Relaxed surfaces of PtSO4 (P42/m)

Miller indices refer to the conventional cell with roughly a = 4.3 Å, c = 8.8 Å. A slab's termination, or an adsorbate's site, needn't be the most stable one. Unless it was free, the lattice is the bulk crystal's, which may come from another functional.

A (101) slab with CO added as an adsorbate (1 C, 33 O, 8 Pt and 8 S atoms), relaxed in r2SCAN with the first 16 atoms held:
50
Lattice="8.6424 0 0 0 9.8298 0 0 0 22.4501" pbc="T T F"
O 0.706 3.644 5.865
O 5.029 3.645 5.864
O 3.327 5.127 6.687
O 7.648 5.128 6.687
S 0 4.054 7.027
S 4.322 4.053 7.027
O 3.471 2.944 7.654
O 7.79 2.947 7.657
O 3.357 7.668 7.892
O 7.677 7.668 7.891
Pt 2.141 6.031 8.012
Pt 6.461 6.031 8.012
Pt 4.299 1.225 8.115
Pt 8.618 1.226 8.114
O 0.88 4.488 8.181
O 5.202 4.487 8.181
O 0.78 9.214 8.454
O 5.109 9.213 8.471
S 4.321 8.049 8.947
S 8.632 8.053 8.957
O 0.931 6.977 9.333
O 5.242 6.975 9.352
O 0.796 1.768 9.824
O 5.128 1.759 9.821
O 3.464 8.414 10.148
O 7.862 8.418 10.179
O 3.351 3.2 10.608
O 7.656 3.212 10.609
S 4.27 2.124 11.014
S 8.587 2.148 11.012
O 3.478 0.962 11.494
O 7.786 0.988 11.504
O 3.4 5.69 11.767
O 7.681 5.698 11.791
Pt 4.296 8.952 11.846
Pt 2.133 4.152 11.935
Pt 6.437 4.146 11.957
Pt 8.641 9.027 11.974
O 0.901 2.528 12.075
O 5.225 2.507 12.08
O 0.795 7.225 12.256
O 5.127 7.233 12.312
S 4.266 6.127 12.929
S 8.591 6.135 12.919
O 5.254 5.05 13.286
O 0.935 5.054 13.252
C 0.613 9.583 13.602
O 3.546 6.541 14.084
O 7.916 6.572 14.092
O 1.014 0.089 14.607

A (101) slab with H2O added as an adsorbate (2 H, 33 O, 8 Pt and 8 S atoms), relaxed in r2SCAN with the first 16 atoms held:
51
Lattice="8.6424 0 0 0 9.8298 0 0 0 22.4501" pbc="T T F"
O 0.706 3.644 5.865
O 5.029 3.645 5.864
O 3.327 5.127 6.687
O 7.648 5.128 6.687
S 0 4.054 7.027
S 4.322 4.053 7.027
O 3.471 2.944 7.654
O 7.79 2.947 7.657
O 3.357 7.668 7.892
O 7.677 7.668 7.891
Pt 2.141 6.031 8.012
Pt 6.461 6.031 8.012
Pt 4.299 1.225 8.115
Pt 8.618 1.226 8.114
O 0.88 4.488 8.181
O 5.202 4.487 8.181
O 0.798 9.214 8.404
O 5.103 9.213 8.484
S 4.319 8.043 8.95
S 0.003 8.069 8.934
O 0.932 6.991 9.331
O 5.242 6.971 9.352
O 5.129 1.754 9.828
O 0.737 1.703 9.876
O 7.852 8.472 10.131
O 3.456 8.39 10.153
O 3.334 3.16 10.627
O 7.638 3.164 10.707
S 4.263 2.088 11.023
S 8.559 2.077 11.09
O 3.482 0.912 11.484
O 7.771 0.938 11.622
O 3.387 5.644 11.794
Pt 4.312 8.913 11.842
O 7.63 5.669 11.917
Pt 8.59 8.922 11.93
Pt 2.123 4.095 11.964
Pt 6.411 4.096 12.041
O 0.914 2.466 12.118
O 5.201 2.463 12.108
O 0.816 7.148 12.2
O 5.122 7.187 12.327
S 8.637 6.114 12.94
S 4.242 6.102 12.951
O 0.935 5.004 13.295
O 5.212 5.022 13.351
O 0.418 9.235 13.902
H 1.38 9.233 14.01
O 3.511 6.555 14.088
O 8.064 6.655 14.147
H 0.099 8.389 14.305

A (101) slab (32 O, 8 Pt and 8 S atoms), relaxed in r2SCAN with the first 16 atoms held:
48
Lattice="8.6424 0 0 0 9.8298 0 0 0 22.4501" pbc="T T F"
O 0.706 3.644 5.865
O 5.029 3.645 5.864
O 3.327 5.127 6.687
O 7.648 5.128 6.687
S 0 4.054 7.027
S 4.322 4.053 7.027
O 3.471 2.944 7.654
O 7.79 2.947 7.657
O 3.357 7.668 7.892
O 7.677 7.668 7.891
Pt 2.141 6.031 8.012
Pt 6.461 6.031 8.012
Pt 4.299 1.225 8.115
Pt 8.618 1.226 8.114
O 0.88 4.488 8.181
O 5.202 4.487 8.181
O 0.785 9.213 8.466
O 5.107 9.212 8.472
S 4.32 8.048 8.95
S 8.641 8.05 8.947
O 0.922 6.974 9.346
O 5.243 6.973 9.349
O 0.824 1.751 9.811
O 5.146 1.755 9.809
O 3.467 8.407 10.154
O 7.791 8.41 10.152
O 3.37 3.189 10.612
O 7.693 3.187 10.613
S 4.294 2.114 11.012
S 8.615 2.112 11.014
O 7.829 0.949 11.496
O 3.508 0.951 11.493
O 3.407 5.678 11.775
O 7.729 5.677 11.774
Pt 0 8.937 11.846
Pt 4.317 8.938 11.847
Pt 2.15 4.131 11.945
Pt 6.471 4.132 11.945
O 0.938 2.493 12.071
O 5.258 2.496 12.069
O 0.823 7.213 12.299
O 5.141 7.216 12.302
S 4.288 6.11 12.929
S 8.611 6.109 12.928
O 0.96 5.032 13.269
O 5.282 5.034 13.268
O 3.581 6.52 14.092
O 7.905 6.523 14.09
